Relaxed structures from a DFT study of an adlayer of atomic Ir on Ir(211)

They can include metastable forms and reference structures, such as a clean host or a free molecule. Learned potentials proposed many of the starting structures, and made any amorphous part.

A slab (Ir73), relaxed in rev-vdW-DF2 with the first 36 atoms held:
73
Lattice="10.5678 0 0 -2.1136 10.3543 0 0 0 25" pbc="T T F"
Ir 9.511 0.863 6
Ir 7.397 2.589 6
Ir 5.284 4.314 6
Ir 3.17 6.04 6
Ir 1.057 7.766 6
Ir -1.057 9.492 6
Ir 3.523 0 6.788
Ir 1.409 1.726 6.788
Ir -0.705 3.451 6.788
Ir 7.75 5.177 6.788
Ir 5.636 6.903 6.788
Ir 3.523 8.629 6.788
Ir 5.988 0.863 7.575
Ir 3.875 2.589 7.575
Ir 1.761 4.314 7.575
Ir -0.352 6.04 7.575
Ir 8.102 7.766 7.575
Ir 5.988 9.492 7.575
Ir 0 0 8.363
Ir 8.454 1.726 8.363
Ir 6.341 3.451 8.363
Ir 4.227 5.177 8.363
Ir 2.114 6.903 8.363
Ir 0 8.629 8.363
Ir 2.466 0.863 9.151
Ir 0.352 2.589 9.151
Ir 8.806 4.314 9.151
Ir 6.693 6.04 9.151
Ir 4.579 7.766 9.151
Ir 2.466 9.492 9.151
Ir 7.045 0 9.938
Ir 4.932 1.726 9.938
Ir 2.818 3.451 9.938
Ir 0.705 5.177 9.938
Ir -1.409 6.903 9.938
Ir 7.045 8.629 9.938
Ir 9.493 0.847 10.722
Ir 7.382 2.57 10.713
Ir 5.272 4.293 10.722
Ir 3.153 6.026 10.716
Ir 1.046 7.752 10.716
Ir -1.067 9.472 10.716
Ir 1.393 1.7 11.464
Ir 9.839 3.425 11.469
Ir 7.729 5.148 11.469
Ir 5.614 6.882 11.464
Ir 3.501 8.606 11.458
Ir 1.391 10.328 11.458
Ir 5.983 0.856 12.235
Ir 3.878 2.588 12.257
Ir 1.759 4.33 12.259
Ir -0.352 6.04 12.255
Ir 8.117 7.767 12.259
Ir 5.987 9.494 12.257
Ir 8.507 1.703 13.131
Ir 6.308 3.499 13.131
Ir 4.222 5.178 13.12
Ir -2.111 10.35 13.12
Ir 2.122 6.905 13.156
Ir 0 8.637 13.156
Ir 2.471 0.851 13.786
Ir 0.374 2.578 13.795
Ir 6.678 6.059 13.795
Ir 4.567 7.768 13.786
Ir 2.459 9.484 13.781
Ir 8.783 4.286 13.872
Ir 4.903 1.699 14.532
Ir 2.77 3.383 14.502
Ir 0.648 5.1 14.503
Ir 9.095 6.832 14.503
Ir 6.988 8.568 14.502
Ir 4.911 10.321 14.532
Ir 7.286 2.452 15.233

A slab (Ir73), relaxed in rev-vdW-DF2 with the first 36 atoms held:
73
Lattice="10.5678 0 0 -2.1136 10.3543 0 0 0 25" pbc="T T F"
Ir 9.511 0.863 6
Ir 7.397 2.589 6
Ir 5.284 4.314 6
Ir 3.17 6.04 6
Ir 1.057 7.766 6
Ir -1.057 9.492 6
Ir 3.523 0 6.788
Ir 1.409 1.726 6.788
Ir -0.705 3.451 6.788
Ir 7.75 5.177 6.788
Ir 5.636 6.903 6.788
Ir 3.523 8.629 6.788
Ir 5.988 0.863 7.575
Ir 3.875 2.589 7.575
Ir 1.761 4.314 7.575
Ir -0.352 6.04 7.575
Ir 8.102 7.766 7.575
Ir 5.988 9.492 7.575
Ir 0 0 8.363
Ir 8.454 1.726 8.363
Ir 6.341 3.451 8.363
Ir 4.227 5.177 8.363
Ir 2.114 6.903 8.363
Ir 0 8.629 8.363
Ir 2.466 0.863 9.151
Ir 0.352 2.589 9.151
Ir 8.806 4.314 9.151
Ir 6.693 6.04 9.151
Ir 4.579 7.766 9.151
Ir 2.466 9.492 9.151
Ir 7.045 0 9.938
Ir 4.932 1.726 9.938
Ir 2.818 3.451 9.938
Ir 0.705 5.177 9.938
Ir -1.409 6.903 9.938
Ir 7.045 8.629 9.938
Ir 9.497 0.849 10.712
Ir 7.385 2.575 10.722
Ir 5.273 4.299 10.722
Ir 3.159 6.024 10.712
Ir 1.05 7.741 10.7
Ir -1.079 9.48 10.7
Ir 1.393 1.703 11.478
Ir 9.843 3.429 11.467
Ir 7.728 5.15 11.463
Ir 5.618 6.878 11.467
Ir 3.503 8.608 11.477
Ir 1.395 10.337 11.454
Ir 5.976 0.858 12.27
Ir 3.873 2.576 12.27
Ir 1.775 4.321 12.258
Ir -0.347 6.028 12.251
Ir 8.089 7.769 12.251
Ir 5.992 9.507 12.258
Ir -0.009 8.617 12.953
Ir 10.539 0.024 13.116
Ir 8.445 1.732 13.146
Ir 6.342 3.453 13.148
Ir 4.236 5.169 13.146
Ir 2.143 6.88 13.116
Ir 0.333 2.588 13.787
Ir 8.808 4.348 13.8
Ir 6.725 6.048 13.8
Ir 4.583 7.747 13.787
Ir 2.441 0.829 13.869
Ir 2.438 9.46 13.869
Ir 4.886 1.67 14.527
Ir 2.747 3.375 14.503
Ir 0.675 5.117 14.513
Ir -1.355 6.969 14.535
Ir 6.992 8.588 14.513
Ir 4.871 10.269 14.503
Ir 0.242 8.923 15.344

A slab (Ir76), relaxed in rev-vdW-DF2 with the first 36 atoms held:
76
Lattice="10.5678 0 0 -2.1136 10.3543 0 0 0 25" pbc="T T F"
Ir 9.511 0.863 6
Ir 7.397 2.589 6
Ir 5.284 4.314 6
Ir 3.17 6.04 6
Ir 1.057 7.766 6
Ir -1.057 9.492 6
Ir 3.523 0 6.788
Ir 1.409 1.726 6.788
Ir -0.705 3.451 6.788
Ir 7.75 5.177 6.788
Ir 5.636 6.903 6.788
Ir 3.523 8.629 6.788
Ir 5.988 0.863 7.575
Ir 3.875 2.589 7.575
Ir 1.761 4.314 7.575
Ir -0.352 6.04 7.575
Ir 8.102 7.766 7.575
Ir 5.988 9.492 7.575
Ir 0 0 8.363
Ir 8.454 1.726 8.363
Ir 6.341 3.451 8.363
Ir 4.227 5.177 8.363
Ir 2.114 6.903 8.363
Ir 0 8.629 8.363
Ir 2.466 0.863 9.151
Ir 0.352 2.589 9.151
Ir 8.806 4.314 9.151
Ir 6.693 6.04 9.151
Ir 4.579 7.766 9.151
Ir 2.466 9.492 9.151
Ir 7.045 0 9.938
Ir 4.932 1.726 9.938
Ir 2.818 3.451 9.938
Ir 0.705 5.177 9.938
Ir -1.409 6.903 9.938
Ir 7.045 8.629 9.938
Ir 9.502 0.845 10.716
Ir 7.382 2.577 10.716
Ir 5.276 4.306 10.709
Ir 3.168 6.029 10.714
Ir 1.046 7.761 10.715
Ir -1.064 9.482 10.709
Ir 1.395 1.709 11.494
Ir 9.855 3.441 11.501
Ir 7.736 5.16 11.494
Ir 5.619 6.878 11.484
Ir 3.504 8.606 11.477
Ir 1.388 10.333 11.484
Ir 5.97 0.848 12.242
Ir 3.859 2.573 12.25
Ir 8.09 7.747 12.25
Ir 5.977 9.471 12.242
Ir 1.77 4.311 12.267
Ir -0.357 6.048 12.267
Ir 8.465 1.739 13.031
Ir 0.002 0.012 13.051
Ir 6.352 3.456 13.051
Ir 4.201 5.213 13.141
Ir 2.112 6.901 13.118
Ir 0.041 8.61 13.141
Ir 4.572 7.784 13.805
Ir 2.485 9.487 13.805
Ir 2.473 0.835 13.888
Ir 0.362 2.587 13.914
Ir 8.803 4.324 13.914
Ir 6.664 6.042 13.888
Ir 2.809 3.426 14.543
Ir 0.656 5.118 14.508
Ir 9.136 6.889 14.543
Ir 4.923 1.683 14.562
Ir 7.005 8.612 14.562
Ir 4.912 10.331 14.561
Ir 9.421 0.791 15.287
Ir 7.345 2.486 15.287
Ir 5.269 4.173 15.275
Ir -1.192 9.449 15.275

A slab (Ir76), relaxed in rev-vdW-DF2 with the first 36 atoms held:
76
Lattice="10.5678 0 0 -2.1136 10.3543 0 0 0 25" pbc="T T F"
Ir 9.511 0.863 6
Ir 7.397 2.589 6
Ir 5.284 4.314 6
Ir 3.17 6.04 6
Ir 1.057 7.766 6
Ir -1.057 9.492 6
Ir 3.523 0 6.788
Ir 1.409 1.726 6.788
Ir -0.705 3.451 6.788
Ir 7.75 5.177 6.788
Ir 5.636 6.903 6.788
Ir 3.523 8.629 6.788
Ir 5.988 0.863 7.575
Ir 3.875 2.589 7.575
Ir 1.761 4.314 7.575
Ir -0.352 6.04 7.575
Ir 8.102 7.766 7.575
Ir 5.988 9.492 7.575
Ir 0 0 8.363
Ir 8.454 1.726 8.363
Ir 6.341 3.451 8.363
Ir 4.227 5.177 8.363
Ir 2.114 6.903 8.363
Ir 0 8.629 8.363
Ir 2.466 0.863 9.151
Ir 0.352 2.589 9.151
Ir 8.806 4.314 9.151
Ir 6.693 6.04 9.151
Ir 4.579 7.766 9.151
Ir 2.466 9.492 9.151
Ir 7.045 0 9.938
Ir 4.932 1.726 9.938
Ir 2.818 3.451 9.938
Ir 0.705 5.177 9.938
Ir -1.409 6.903 9.938
Ir 7.045 8.629 9.938
Ir 9.507 0.852 10.719
Ir 7.386 2.575 10.707
Ir 5.277 4.306 10.72
Ir 3.16 6.026 10.707
Ir 1.047 7.759 10.719
Ir -1.064 9.483 10.707
Ir 1.393 1.7 11.482
Ir 9.841 3.436 11.496
Ir 7.742 5.162 11.492
Ir 5.623 6.893 11.492
Ir 3.512 8.604 11.496
Ir 1.387 10.333 11.482
Ir 5.977 0.855 12.244
Ir 3.858 2.568 12.239
Ir 1.756 4.301 12.244
Ir 8.098 7.76 12.24
Ir -0.353 6.036 12.269
Ir 5.984 9.49 12.269
Ir 6.365 3.46 13.039
Ir 4.231 5.203 13.039
Ir 10.537 0.046 13.127
Ir 8.483 1.717 13.113
Ir 2.099 6.93 13.113
Ir 0.051 8.607 13.127
Ir 0.367 2.611 13.819
Ir 2.485 9.511 13.819
Ir 2.446 0.838 13.895
Ir 8.822 4.305 13.928
Ir 6.694 6.041 13.883
Ir 4.567 7.779 13.928
Ir 0.708 5.153 14.541
Ir 9.131 6.867 14.535
Ir 7.016 8.595 14.535
Ir 4.908 10.353 14.541
Ir 4.893 1.696 14.556
Ir 2.797 3.408 14.556
Ir -1.155 9.371 15.225
Ir 7.262 2.568 15.276
Ir 5.205 4.217 15.274
Ir 3.177 5.903 15.276

A slab (Ir78), relaxed in rev-vdW-DF2 with the first 36 atoms held:
78
Lattice="10.5678 0 0 -2.1136 10.3543 0 0 0 25" pbc="T T F"
Ir 9.511 0.863 6
Ir 7.397 2.589 6
Ir 5.284 4.314 6
Ir 3.17 6.04 6
Ir 1.057 7.766 6
Ir -1.057 9.492 6
Ir 3.523 0 6.788
Ir 1.409 1.726 6.788
Ir -0.705 3.451 6.788
Ir 7.75 5.177 6.788
Ir 5.636 6.903 6.788
Ir 3.523 8.629 6.788
Ir 5.988 0.863 7.575
Ir 3.875 2.589 7.575
Ir 1.761 4.314 7.575
Ir -0.352 6.04 7.575
Ir 8.102 7.766 7.575
Ir 5.988 9.492 7.575
Ir 0 0 8.363
Ir 8.454 1.726 8.363
Ir 6.341 3.451 8.363
Ir 4.227 5.177 8.363
Ir 2.114 6.903 8.363
Ir 0 8.629 8.363
Ir 2.466 0.863 9.151
Ir 0.352 2.589 9.151
Ir 8.806 4.314 9.151
Ir 6.693 6.04 9.151
Ir 4.579 7.766 9.151
Ir 2.466 9.492 9.151
Ir 7.045 0 9.938
Ir 4.932 1.726 9.938
Ir 2.818 3.451 9.938
Ir 0.705 5.177 9.938
Ir -1.409 6.903 9.938
Ir 7.045 8.629 9.938
Ir 9.507 0.858 10.71
Ir 7.393 2.583 10.71
Ir 5.28 4.309 10.71
Ir 3.166 6.035 10.71
Ir 1.053 7.761 10.71
Ir -1.061 9.486 10.71
Ir 1.396 1.71 11.505
Ir 9.851 3.436 11.505
Ir 7.737 5.162 11.505
Ir 5.623 6.887 11.505
Ir 3.51 8.613 11.505
Ir 1.396 10.339 11.505
Ir 5.972 0.843 12.253
Ir 3.858 2.568 12.252
Ir 1.745 4.294 12.253
Ir -0.369 6.02 12.253
Ir 8.085 7.746 12.252
Ir 5.972 9.471 12.253
Ir 0.008 0.01 13.054
Ir 8.462 1.736 13.055
Ir 6.349 3.461 13.055
Ir 4.235 5.187 13.054
Ir 2.121 6.912 13.054
Ir 0.008 8.638 13.054
Ir 2.467 0.864 13.914
Ir 0.354 2.59 13.914
Ir 8.808 4.316 13.914
Ir 6.694 6.042 13.914
Ir 4.581 7.767 13.914
Ir 2.467 9.493 13.914
Ir 4.919 1.711 14.571
Ir 2.806 3.436 14.571
Ir 0.692 5.162 14.571
Ir 9.146 6.888 14.571
Ir 7.033 8.613 14.571
Ir 4.919 10.339 14.571
Ir 9.447 0.784 15.293
Ir 7.333 2.51 15.294
Ir 5.219 4.236 15.293
Ir 3.106 5.961 15.294
Ir 0.992 7.687 15.293
Ir -1.121 9.413 15.294

A slab (Ir78), relaxed in rev-vdW-DF2 with the first 36 atoms held:
78
Lattice="10.5678 0 0 -2.1136 10.3543 0 0 0 25" pbc="T T F"
Ir 9.511 0.863 6
Ir 7.397 2.589 6
Ir 5.284 4.314 6
Ir 3.17 6.04 6
Ir 1.057 7.766 6
Ir -1.057 9.492 6
Ir 3.523 0 6.788
Ir 1.409 1.726 6.788
Ir -0.705 3.451 6.788
Ir 7.75 5.177 6.788
Ir 5.636 6.903 6.788
Ir 3.523 8.629 6.788
Ir 5.988 0.863 7.575
Ir 3.875 2.589 7.575
Ir 1.761 4.314 7.575
Ir -0.352 6.04 7.575
Ir 8.102 7.766 7.575
Ir 5.988 9.492 7.575
Ir 0 0 8.363
Ir 8.454 1.726 8.363
Ir 6.341 3.451 8.363
Ir 4.227 5.177 8.363
Ir 2.114 6.903 8.363
Ir 0 8.629 8.363
Ir 2.466 0.863 9.151
Ir 0.352 2.589 9.151
Ir 8.806 4.314 9.151
Ir 6.693 6.04 9.151
Ir 4.579 7.766 9.151
Ir 2.466 9.492 9.151
Ir 7.045 0 9.938
Ir 4.932 1.726 9.938
Ir 2.818 3.451 9.938
Ir 0.705 5.177 9.938
Ir -1.409 6.903 9.938
Ir 7.045 8.629 9.938
Ir 9.506 0.854 10.712
Ir 7.384 2.573 10.707
Ir 5.276 4.311 10.708
Ir 3.162 6.033 10.714
Ir 1.051 7.757 10.723
Ir -1.062 9.484 10.703
Ir 1.391 1.71 11.496
Ir 9.85 3.438 11.497
Ir 7.742 5.158 11.506
Ir 5.618 6.892 11.491
Ir 3.507 8.607 11.494
Ir 1.389 10.334 11.491
Ir 5.974 0.844 12.251
Ir 3.861 2.568 12.257
Ir 1.75 4.294 12.258
Ir -0.358 6.033 12.286
Ir 8.087 7.757 12.259
Ir 5.97 9.47 12.251
Ir -0.002 0.007 13.049
Ir 8.441 1.727 13.023
Ir 6.353 3.448 13.044
Ir 4.236 5.192 13.051
Ir 2.082 6.916 13.125
Ir 0.044 8.605 13.131
Ir 2.479 9.523 13.827
Ir 2.466 0.836 13.881
Ir 0.401 2.568 13.897
Ir 8.774 4.376 13.923
Ir 6.685 6.044 13.879
Ir 4.559 7.767 13.919
Ir 4.941 1.703 14.575
Ir 2.834 3.409 14.579
Ir 0.682 5.128 14.606
Ir 9.131 6.922 14.565
Ir 7 8.624 14.571
Ir 4.918 10.346 14.57
Ir 9.473 0.824 15.32
Ir 7.362 2.562 15.32
Ir 5.23 4.226 15.292
Ir 3.162 5.9 15.281
Ir -1.182 9.452 15.272
Ir 9.765 3.317 16.011

A slab (Ir82), relaxed in rev-vdW-DF2 with the first 36 atoms held:
82
Lattice="10.5678 0 0 -2.1136 10.3543 0 0 0 25" pbc="T T F"
Ir 9.511 0.863 6
Ir 7.397 2.589 6
Ir 5.284 4.314 6
Ir 3.17 6.04 6
Ir 1.057 7.766 6
Ir -1.057 9.492 6
Ir 3.523 0 6.788
Ir 1.409 1.726 6.788
Ir -0.705 3.451 6.788
Ir 7.75 5.177 6.788
Ir 5.636 6.903 6.788
Ir 3.523 8.629 6.788
Ir 5.988 0.863 7.575
Ir 3.875 2.589 7.575
Ir 1.761 4.314 7.575
Ir -0.352 6.04 7.575
Ir 8.102 7.766 7.575
Ir 5.988 9.492 7.575
Ir 0 0 8.363
Ir 8.454 1.726 8.363
Ir 6.341 3.451 8.363
Ir 4.227 5.177 8.363
Ir 2.114 6.903 8.363
Ir 0 8.629 8.363
Ir 2.466 0.863 9.151
Ir 0.352 2.589 9.151
Ir 8.806 4.314 9.151
Ir 6.693 6.04 9.151
Ir 4.579 7.766 9.151
Ir 2.466 9.492 9.151
Ir 7.045 0 9.938
Ir 4.932 1.726 9.938
Ir 2.818 3.451 9.938
Ir 0.705 5.177 9.938
Ir -1.409 6.903 9.938
Ir 7.045 8.629 9.938
Ir 9.506 0.858 10.709
Ir 7.397 2.581 10.703
Ir 5.28 4.31 10.692
Ir 3.163 6.038 10.703
Ir 1.053 7.76 10.709
Ir -1.059 9.489 10.71
Ir 1.402 1.725 11.502
Ir 9.859 3.446 11.493
Ir 7.742 5.161 11.5
Ir 5.622 6.892 11.5
Ir 3.518 8.623 11.493
Ir 1.41 10.347 11.502
Ir 5.979 0.846 12.283
Ir 3.863 2.574 12.277
Ir 1.746 4.301 12.283
Ir -0.361 6.031 12.29
Ir 8.1 7.763 12.298
Ir 5.981 9.481 12.29
Ir 8.445 1.709 13.042
Ir 6.329 3.433 13.032
Ir 4.211 5.162 13.032
Ir 2.099 6.89 13.042
Ir 10.565 0.01 13.062
Ir 0.01 8.627 13.062
Ir 8.81 4.328 13.83
Ir 6.705 6.055 13.811
Ir 4.592 7.772 13.83
Ir 2.465 0.862 13.889
Ir 0.39 2.575 13.908
Ir 2.445 9.526 13.908
Ir 4.924 1.744 14.6
Ir 2.837 3.448 14.6
Ir 7.015 0.002 14.686
Ir 0.712 5.148 14.686
Ir -1.398 6.9 14.707
Ir 7.04 8.639 14.707
Ir 9.49 0.852 15.333
Ir 5.266 4.293 15.349
Ir 1.05 7.743 15.333
Ir -1.104 9.434 15.301
Ir 7.363 2.573 15.351
Ir 3.161 6.003 15.351
Ir 9.736 3.413 16.06
Ir 7.661 5.105 16.072
Ir 5.583 6.802 16.072
Ir 3.51 8.496 16.06

A slab (Ir82), relaxed in rev-vdW-DF2 with the first 36 atoms held:
82
Lattice="10.5678 0 0 -2.1136 10.3543 0 0 0 25" pbc="T T F"
Ir 9.511 0.863 6
Ir 7.397 2.589 6
Ir 5.284 4.314 6
Ir 3.17 6.04 6
Ir 1.057 7.766 6
Ir -1.057 9.492 6
Ir 3.523 0 6.788
Ir 1.409 1.726 6.788
Ir -0.705 3.451 6.788
Ir 7.75 5.177 6.788
Ir 5.636 6.903 6.788
Ir 3.523 8.629 6.788
Ir 5.988 0.863 7.575
Ir 3.875 2.589 7.575
Ir 1.761 4.314 7.575
Ir -0.352 6.04 7.575
Ir 8.102 7.766 7.575
Ir 5.988 9.492 7.575
Ir 0 0 8.363
Ir 8.454 1.726 8.363
Ir 6.341 3.451 8.363
Ir 4.227 5.177 8.363
Ir 2.114 6.903 8.363
Ir 0 8.629 8.363
Ir 2.466 0.863 9.151
Ir 0.352 2.589 9.151
Ir 8.806 4.314 9.151
Ir 6.693 6.04 9.151
Ir 4.579 7.766 9.151
Ir 2.466 9.492 9.151
Ir 7.045 0 9.938
Ir 4.932 1.726 9.938
Ir 2.818 3.451 9.938
Ir 0.705 5.177 9.938
Ir -1.409 6.903 9.938
Ir 7.045 8.629 9.938
Ir 9.506 0.858 10.71
Ir 7.395 2.585 10.699
Ir 5.279 4.308 10.702
Ir 3.165 6.033 10.702
Ir 1.054 7.763 10.699
Ir -1.06 9.486 10.71
Ir 1.406 1.721 11.491
Ir 9.86 3.443 11.505
Ir 7.74 5.167 11.491
Ir 5.63 6.896 11.503
Ir 3.514 8.617 11.491
Ir 1.402 10.349 11.505
Ir 5.985 0.846 12.293
Ir 3.86 2.574 12.28
Ir 1.75 4.297 12.28
Ir -0.368 6.033 12.293
Ir 8.1 7.758 12.287
Ir 5.981 9.488 12.287
Ir 6.331 3.444 13.03
Ir 4.21 5.157 13.031
Ir 2.108 6.892 13.03
Ir 8.452 10.352 13.031
Ir 8.448 1.726 13.065
Ir 0.002 8.623 13.065
Ir 6.716 6.051 13.817
Ir 4.586 7.791 13.817
Ir 2.514 0.846 13.897
Ir 0.326 2.632 13.897
Ir 8.834 4.309 13.882
Ir 2.455 9.517 13.882
Ir 4.948 1.742 14.613
Ir 0.717 5.197 14.613
Ir 7.033 0.016 14.719
Ir 2.798 3.426 14.686
Ir -1.391 6.894 14.718
Ir 7.043 8.626 14.678
Ir 9.487 0.829 15.324
Ir 7.374 2.594 15.331
Ir 5.247 4.285 15.344
Ir 3.149 5.998 15.344
Ir 1.067 7.744 15.331
Ir -1.085 9.461 15.324
Ir 1.314 1.609 16.008
Ir 7.617 5.157 16.06
Ir 5.56 6.809 16.056
Ir 3.529 8.495 16.06

A slab (Ir82), relaxed in rev-vdW-DF2 with the first 36 atoms held:
82
Lattice="10.5678 0 0 -2.1136 10.3543 0 0 0 25" pbc="T T F"
Ir 9.511 0.863 6
Ir 7.397 2.589 6
Ir 5.284 4.314 6
Ir 3.17 6.04 6
Ir 1.057 7.766 6
Ir -1.057 9.492 6
Ir 3.523 0 6.788
Ir 1.409 1.726 6.788
Ir -0.705 3.451 6.788
Ir 7.75 5.177 6.788
Ir 5.636 6.903 6.788
Ir 3.523 8.629 6.788
Ir 5.988 0.863 7.575
Ir 3.875 2.589 7.575
Ir 1.761 4.314 7.575
Ir -0.352 6.04 7.575
Ir 8.102 7.766 7.575
Ir 5.988 9.492 7.575
Ir 0 0 8.363
Ir 8.454 1.726 8.363
Ir 6.341 3.451 8.363
Ir 4.227 5.177 8.363
Ir 2.114 6.903 8.363
Ir 0 8.629 8.363
Ir 2.466 0.863 9.151
Ir 0.352 2.589 9.151
Ir 8.806 4.314 9.151
Ir 6.693 6.04 9.151
Ir 4.579 7.766 9.151
Ir 2.466 9.492 9.151
Ir 7.045 0 9.938
Ir 4.932 1.726 9.938
Ir 2.818 3.451 9.938
Ir 0.705 5.177 9.938
Ir -1.409 6.903 9.938
Ir 7.045 8.629 9.938
Ir 9.504 0.857 10.704
Ir 7.396 2.577 10.697
Ir 5.277 4.31 10.7
Ir 3.162 6.038 10.701
Ir 1.058 7.758 10.713
Ir -1.058 9.491 10.712
Ir 1.402 1.716 11.512
Ir 9.858 3.437 11.486
Ir 7.735 5.16 11.504
Ir 5.625 6.889 11.491
Ir 3.521 8.623 11.497
Ir 1.401 10.349 11.51
Ir 5.976 0.852 12.267
Ir 3.862 2.575 12.269
Ir 1.746 4.301 12.28
Ir -0.359 6.028 12.288
Ir 8.092 7.758 12.283
Ir 5.981 9.47 12.29
Ir 8.452 1.718 13.04
Ir 6.324 3.437 13.032
Ir 4.216 5.175 13.038
Ir 10.563 0.007 13.075
Ir 2.122 6.907 13.075
Ir 0.004 8.632 13.064
Ir 8.817 4.309 13.81
Ir 6.689 6.046 13.794
Ir 2.461 0.854 13.919
Ir 0.395 2.575 13.913
Ir 4.555 7.789 13.901
Ir 2.465 9.502 13.906
Ir 7.018 0.01 14.586
Ir 4.939 1.722 14.585
Ir 2.839 3.456 14.6
Ir 0.723 5.15 14.682
Ir -1.366 6.863 14.673
Ir 6.969 8.702 14.72
Ir 9.473 0.899 15.344
Ir 5.271 4.292 15.347
Ir 3.181 6.021 15.338
Ir 1.035 7.708 15.315
Ir -1.127 9.4 15.337
Ir 7.356 2.581 15.356
Ir 9.731 3.435 16.07
Ir 7.713 5.112 16.089
Ir 5.673 6.773 16.087
Ir 8.03 7.637 16.788

A slab (Ir84), relaxed in rev-vdW-DF2 with the first 36 atoms held:
84
Lattice="10.5678 0 0 -2.1136 10.3543 0 0 0 25" pbc="T T F"
Ir 9.511 0.863 6
Ir 7.397 2.589 6
Ir 5.284 4.314 6
Ir 3.17 6.04 6
Ir 1.057 7.766 6
Ir -1.057 9.492 6
Ir 3.523 0 6.788
Ir 1.409 1.726 6.788
Ir -0.705 3.451 6.788
Ir 7.75 5.177 6.788
Ir 5.636 6.903 6.788
Ir 3.523 8.629 6.788
Ir 5.988 0.863 7.575
Ir 3.875 2.589 7.575
Ir 1.761 4.314 7.575
Ir -0.352 6.04 7.575
Ir 8.102 7.766 7.575
Ir 5.988 9.492 7.575
Ir 0 0 8.363
Ir 8.454 1.726 8.363
Ir 6.341 3.451 8.363
Ir 4.227 5.177 8.363
Ir 2.114 6.903 8.363
Ir 0 8.629 8.363
Ir 2.466 0.863 9.151
Ir 0.352 2.589 9.151
Ir 8.806 4.314 9.151
Ir 6.693 6.04 9.151
Ir 4.579 7.766 9.151
Ir 2.466 9.492 9.151
Ir 7.045 0 9.938
Ir 4.932 1.726 9.938
Ir 2.818 3.451 9.938
Ir 0.705 5.177 9.938
Ir -1.409 6.903 9.938
Ir 7.045 8.629 9.938
Ir 9.507 0.858 10.704
Ir 7.394 2.584 10.704
Ir 5.28 4.31 10.704
Ir 3.167 6.036 10.704
Ir 1.053 7.761 10.704
Ir -1.06 9.487 10.704
Ir 1.406 1.722 11.495
Ir 9.861 3.448 11.495
Ir 7.747 5.174 11.495
Ir 5.633 6.899 11.495
Ir 3.52 8.625 11.495
Ir 1.406 10.351 11.495
Ir 5.983 0.856 12.301
Ir 3.87 2.582 12.301
Ir 1.756 4.308 12.302
Ir -0.357 6.034 12.301
Ir 8.097 7.759 12.301
Ir 5.983 9.485 12.302
Ir 8.44 1.708 13.044
Ir 6.326 3.434 13.044
Ir 4.213 5.159 13.044
Ir 2.099 6.885 13.044
Ir -0.015 8.611 13.044
Ir 8.44 10.336 13.045
Ir 2.476 0.875 13.833
Ir 0.363 2.601 13.833
Ir 8.817 4.327 13.832
Ir 6.703 6.053 13.833
Ir 4.59 7.778 13.833
Ir 2.476 9.504 13.833
Ir 7.047 0.003 14.707
Ir 4.934 1.729 14.706
Ir 2.82 3.454 14.707
Ir 0.707 5.18 14.707
Ir -1.407 6.906 14.707
Ir 7.047 8.632 14.707
Ir 9.502 0.853 15.36
Ir 7.389 2.577 15.36
Ir 5.275 4.303 15.36
Ir 3.162 6.029 15.36
Ir 1.048 7.755 15.36
Ir -1.065 9.48 15.36
Ir 1.348 1.65 16.077
Ir 9.801 3.377 16.077
Ir 7.689 5.101 16.077
Ir 5.575 6.828 16.077
Ir 3.461 8.553 16.077
Ir 1.347 10.279 16.077

A slab (Ir84), relaxed in rev-vdW-DF2 with the first 36 atoms held:
84
Lattice="10.5678 0 0 -2.1136 10.3543 0 0 0 25" pbc="T T F"
Ir 9.511 0.863 6
Ir 7.397 2.589 6
Ir 5.284 4.314 6
Ir 3.17 6.04 6
Ir 1.057 7.766 6
Ir -1.057 9.492 6
Ir 3.523 0 6.788
Ir 1.409 1.726 6.788
Ir -0.705 3.451 6.788
Ir 7.75 5.177 6.788
Ir 5.636 6.903 6.788
Ir 3.523 8.629 6.788
Ir 5.988 0.863 7.575
Ir 3.875 2.589 7.575
Ir 1.761 4.314 7.575
Ir -0.352 6.04 7.575
Ir 8.102 7.766 7.575
Ir 5.988 9.492 7.575
Ir 0 0 8.363
Ir 8.454 1.726 8.363
Ir 6.341 3.451 8.363
Ir 4.227 5.177 8.363
Ir 2.114 6.903 8.363
Ir 0 8.629 8.363
Ir 2.466 0.863 9.151
Ir 0.352 2.589 9.151
Ir 8.806 4.314 9.151
Ir 6.693 6.04 9.151
Ir 4.579 7.766 9.151
Ir 2.466 9.492 9.151
Ir 7.045 0 9.938
Ir 4.932 1.726 9.938
Ir 2.818 3.451 9.938
Ir 0.705 5.177 9.938
Ir -1.409 6.903 9.938
Ir 7.045 8.629 9.938
Ir 9.501 0.858 10.712
Ir 7.397 2.58 10.697
Ir 5.279 4.311 10.7
Ir 3.16 6.035 10.709
Ir 1.056 7.761 10.714
Ir -1.058 9.491 10.71
Ir 1.407 1.72 11.499
Ir -0.704 3.447 11.493
Ir 7.738 5.163 11.492
Ir 5.631 6.897 11.497
Ir 3.521 8.626 11.488
Ir 1.404 10.351 11.509
Ir 5.98 0.848 12.291
Ir 3.864 2.579 12.293
Ir 1.761 4.305 12.288
Ir -0.361 6.037 12.303
Ir 8.1 7.758 12.294
Ir 5.982 9.48 12.294
Ir 6.328 3.438 13.039
Ir 4.215 5.159 13.044
Ir 8.439 1.712 13.052
Ir 2.111 6.892 13.054
Ir -0.003 8.626 13.082
Ir 8.441 10.344 13.051
Ir 0.368 2.606 13.831
Ir 8.805 4.327 13.825
Ir 6.699 6.032 13.804
Ir 4.589 7.769 13.83
Ir 2.485 0.841 13.897
Ir 2.442 9.531 13.902
Ir 4.961 1.747 14.622
Ir 7.022 -0.001 14.675
Ir 2.829 3.436 14.71
Ir 0.71 5.171 14.672
Ir -1.341 6.891 14.714
Ir 7.019 8.673 14.69
Ir 9.477 0.872 15.367
Ir 7.378 2.599 15.367
Ir 5.287 4.307 15.36
Ir 3.18 6.002 15.363
Ir 1.087 7.752 15.357
Ir -1.095 9.465 15.395
Ir 1.283 1.702 16.068
Ir 9.793 3.385 16.078
Ir 7.737 5.142 16.106
Ir 5.61 6.867 16.106
Ir 3.511 8.506 16.058
Ir 7.99 7.638 16.809
